Relaxed structures: P-6m2 WC(10-10) on P21/c ZrO2(110)

9 cells of WC(10-10) on 2 of ZrO2(110), with [0001] along [1-11]; the film is strained by +4.0% and +0.5% in the plane and −1.2% along its normal. The learned potential PET-MAD placed the film on the substrate, for up to three pairs of terminations. DFT then relaxed up to 6 Å on each side of the interface, with the rest of the substrate held and the rest of the film rigid, and the same atoms of each slab alone.

The interface (45 C, 80 O, 45 W and 40 Zr atoms), relaxed in r2SCAN+rVV10:
210
Lattice="4.4875 7.2795 0 -6.1488 7.2795 0 0 0 43.2" pbc="T T F"
O -2.538 4.173 7.09
O 0.261 4.269 7.145
O -3.368 11.453 7.09
O -0.569 11.549 7.145
O -2.236 7.166 7.221
O 3.083 7.166 7.221
O -4.844 7.774 7.427
O 0.474 7.774 7.427
Zr 1.434 2.585 7.464
Zr 0.604 9.865 7.464
Zr -3.781 5.926 7.591
Zr 1.537 5.926 7.591
O -0.243 2.266 8.585
O -1.073 9.546 8.585
Zr -1.214 4.085 8.718
Zr -2.045 11.365 8.718
Zr -1.21 7.501 8.872
Zr 4.108 7.501 8.872
O -3.714 9.987 9.115
O 1.604 9.987 9.115
O 0.057 5.817 9.181
O -0.774 13.097 9.181
O -2.624 5.721 9.297
O 2.694 5.721 9.297
O -2.41 7.93 10.645
O 2.908 7.93 10.645
O -5.063 8.019 10.726
O 0.255 8.019 10.726
O -1.221 3.644 10.815
O -2.052 10.924 10.815
Zr -3.875 6.253 10.956
Zr 1.443 6.253 10.956
Zr -3.778 9.68 11.16
Zr 1.54 9.68 11.16
O 1.437 4.216 11.399
O 0.607 11.495 11.399
O -0.305 5.966 12.128
O -1.136 13.246 12.128
Zr -0.359 0.512 12.437
Zr -1.19 7.791 12.437
Zr -0.304 3.964 12.63
Zr -1.135 11.244 12.63
O -2.964 6.591 12.736
O 2.354 6.591 12.736
O 0.927 2.185 12.845
O 0.097 9.465 12.845
O -1.732 2.24 12.898
O -2.562 9.519 12.898
O -1.591 4.419 14.291
O 1.068 4.474 14.344
O -2.422 11.699 14.291
O 0.237 11.753 14.344
O -1.189 7.347 14.452
O 4.129 7.347 14.452
Zr -3.849 9.974 14.559
Zr 1.469 9.974 14.559
Zr -2.963 6.147 14.751
Zr 2.355 6.147 14.751
O -3.848 7.972 15.06
O 1.47 7.972 15.06
O 0.525 2.43 15.767
O -0.305 9.709 15.767
Zr -0.359 4.255 16.076
Zr -1.19 11.535 16.076
Zr -5.623 7.707 16.268
Zr -0.304 7.707 16.268
O -2.134 3.055 16.375
O -2.964 10.335 16.375
O -4.391 5.928 16.483
O 0.927 5.928 16.483
O -1.732 5.983 16.536
O 3.587 5.983 16.536
O -1.591 8.162 17.929
O 3.727 8.162 17.929
O -4.25 8.217 17.982
O 1.068 8.217 17.982
O -0.358 3.811 18.091
O -1.189 11.09 18.091
Zr -3.018 6.438 18.197
Zr 2.3 6.438 18.197
Zr -2.133 2.611 18.39
Zr -2.964 9.89 18.39
O -3.017 4.436 18.698
O 2.301 4.436 18.698
O -4.825 6.152 19.375
O 0.51 6.181 19.396
Zr -5.677 8.002 19.686
Zr -0.368 8.002 19.706
Zr 0.545 4.179 19.9
Zr -0.28 11.436 19.911
O -2.183 6.835 20.032
O 3.15 6.823 20.017
O -4.343 9.649 20.141
O 0.933 9.652 20.119
O -0.88 2.5 20.2
O -1.724 9.734 20.18
O -3.398 4.687 21.512
O -0.707 4.749 21.53
O 1.965 4.593 21.572
O -5.652 7.563 21.634
O -0.431 7.57 21.75
O -1.61 11.813 21.694
Zr -3.012 10.134 21.834
Zr -2.109 3.017 21.914
Zr -2.136 6.314 22.047
Zr 3.189 6.4 22.041
O -2.986 8.164 22.392
O 2.409 8.32 22.408
O 1.405 2.597 23.048
O 0.536 10.018 23.052
Zr 0.575 4.425 23.315
O 1.594 6.211 23.39
Zr 0.599 7.989 23.409
Zr -0.399 11.815 23.374
Zr -4.754 7.858 23.46
O -3.558 6.008 23.626
O -1.217 3.564 23.672
O -1.681 13.616 23.695
O -2.163 10.409 24.031
O -0.969 6.25 24.062
C -1.295 6.004 25.438
C -2.362 10.067 25.401
C 1.209 4.347 25.579
C -3.888 7.643 25.646
C 0.158 8.337 25.619
C -0.233 1.831 25.673
C -0.854 12.315 25.745
C -2.851 3.504 25.794
C 2.706 6.778 25.824
W -0.81 3.873 26.235
W -3.365 5.541 26.253
W -5.903 7.14 26.343
W -1.859 7.987 26.275
W 2.205 8.745 26.345
W -4.446 9.579 26.31
W -2.933 12.021 26.318
W 0.707 6.345 26.352
W -0.332 10.399 26.353
C -2.597 6.738 27.94
C -1.535 2.701 27.988
C -0.076 5.112 27.951
C 1.435 7.552 28.018
C -5.151 8.355 27.998
C -1.119 9.166 27.971
C -3.653 10.792 27.964
C 0.402 11.598 28.01
C -2.157 13.203 28.008
W 0.47 3.106 28.794
W -2.071 4.721 28.788
W 1.964 5.522 28.806
W -4.616 6.333 28.804
W -0.59 7.148 28.794
W 3.463 7.955 28.815
W -3.126 8.759 28.791
W 0.916 9.57 28.818
W -1.633 11.187 28.808
C -0.276 1.886 30.469
C -2.824 3.504 30.469
C 1.22 4.313 30.469
C -1.328 5.931 30.469
C 2.716 6.739 30.469
C -3.876 7.548 30.469
C 0.168 8.357 30.469
C -2.381 9.975 30.469
C -0.885 12.401 30.469
W -0.805 3.911 31.289
W -3.353 5.529 31.289
W 0.691 6.338 31.289
W -5.901 7.147 31.289
W -1.857 7.955 31.289
W 2.187 8.764 31.289
W -4.405 9.573 31.289
W -0.361 10.382 31.289
W -2.91 12 31.289
C -1.554 2.696 32.949
C -0.058 5.123 32.949
C -2.606 6.741 32.949
C 1.438 7.549 32.949
C -5.154 8.358 32.949
C -1.11 9.167 32.949
C -3.658 10.785 32.949
C 0.386 11.594 32.949
C -2.163 13.211 32.949
W 0.468 3.104 33.791
W -2.08 4.721 33.791
W 1.964 5.53 33.791
W -4.628 6.339 33.791
W -0.584 7.148 33.791
W 3.46 7.957 33.791
W -3.132 8.766 33.791
W 0.912 9.575 33.791
W -1.636 11.192 33.791
C -0.283 1.89 35.495
C -2.831 3.508 35.495
C 1.213 4.317 35.495
C -1.335 5.934 35.495
C 2.709 6.743 35.495
C -3.883 7.552 35.495
C 0.161 8.361 35.495
C -2.387 9.979 35.495
C -0.891 12.405 35.495
W -0.808 3.913 36.166
W -3.356 5.531 36.166
W 0.688 6.34 36.166
W -5.904 7.149 36.166
W -1.86 7.957 36.166
W 2.184 8.766 36.166
W -4.409 9.575 36.166
W -0.364 10.384 36.166
W -2.913 12.002 36.166

The strained slab of P-6m2 WC(10-10) alone (45 C and 45 W atoms), relaxed in r2SCAN+rVV10:
90
Lattice="4.4875 7.2795 0 -6.1488 7.2795 0 0 0 24" pbc="T T F"
C -0.271 1.89 6.771
C -2.819 3.508 6.771
C 1.225 4.317 6.771
C -1.323 5.934 6.771
C 2.721 6.743 6.772
C -3.871 7.552 6.771
C 0.173 8.361 6.771
C -2.375 9.979 6.771
C -0.879 12.405 6.772
W -0.797 3.913 7.345
W -3.345 5.53 7.345
W 0.699 6.339 7.345
W -5.893 7.148 7.345
W -1.849 7.957 7.345
W 2.195 8.766 7.345
W -4.398 9.575 7.345
W -0.354 10.384 7.345
W -2.902 12.001 7.345
C -1.545 2.699 9.051
C -0.049 5.126 9.051
C -2.597 6.743 9.051
C 1.447 7.552 9.051
C -5.145 8.361 9.051
C -1.101 9.17 9.051
C -3.649 10.788 9.051
C 0.395 11.596 9.051
C -2.153 13.214 9.051
W 0.478 3.104 9.856
W -2.071 4.721 9.856
W 1.973 5.53 9.856
W -4.619 6.339 9.856
W -0.575 7.148 9.856
W 3.469 7.957 9.856
W -3.123 8.765 9.856
W 0.921 9.574 9.856
W -1.627 11.192 9.856
C -0.269 1.889 11.524
C -2.817 3.507 11.524
C 1.227 4.316 11.524
C -1.322 5.934 11.524
C 2.722 6.742 11.524
C -3.87 7.551 11.524
C 0.174 8.36 11.524
C -2.374 9.978 11.524
C -0.878 12.404 11.524
W -0.798 3.914 12.343
W -3.346 5.532 12.343
W 0.698 6.341 12.343
W -5.895 7.15 12.343
W -1.851 7.958 12.343
W 2.193 8.767 12.343
W -4.399 9.576 12.343
W -0.355 10.385 12.343
W -2.903 12.003 12.343
C -1.547 2.699 14.004
C -0.051 5.126 14.004
C -2.6 6.744 14.004
C 1.445 7.552 14.004
C -5.148 8.361 14.004
C -1.104 9.17 14.004
C -3.652 10.788 14.004
C 0.392 11.597 14.004
C -2.156 13.214 14.004
W 0.475 3.107 14.845
W -2.073 4.724 14.845
W 1.971 5.533 14.845
W -4.621 6.342 14.845
W -0.577 7.151 14.845
W 3.467 7.96 14.845
W -3.126 8.769 14.845
W 0.919 9.578 14.845
W -1.63 11.195 14.845
C -0.276 1.893 16.549
C -2.824 3.511 16.549
C 1.22 4.32 16.549
C -1.328 5.937 16.549
C 2.716 6.746 16.549
C -3.877 7.555 16.549
C 0.168 8.364 16.549
C -2.381 9.982 16.549
C -0.885 12.408 16.549
W -0.801 3.916 17.221
W -3.349 5.534 17.221
W 0.695 6.343 17.221
W -5.898 7.152 17.221
W -1.854 7.96 17.221
W 2.19 8.769 17.221
W -4.402 9.578 17.221
W -0.358 10.387 17.221
W -2.906 12.005 17.221
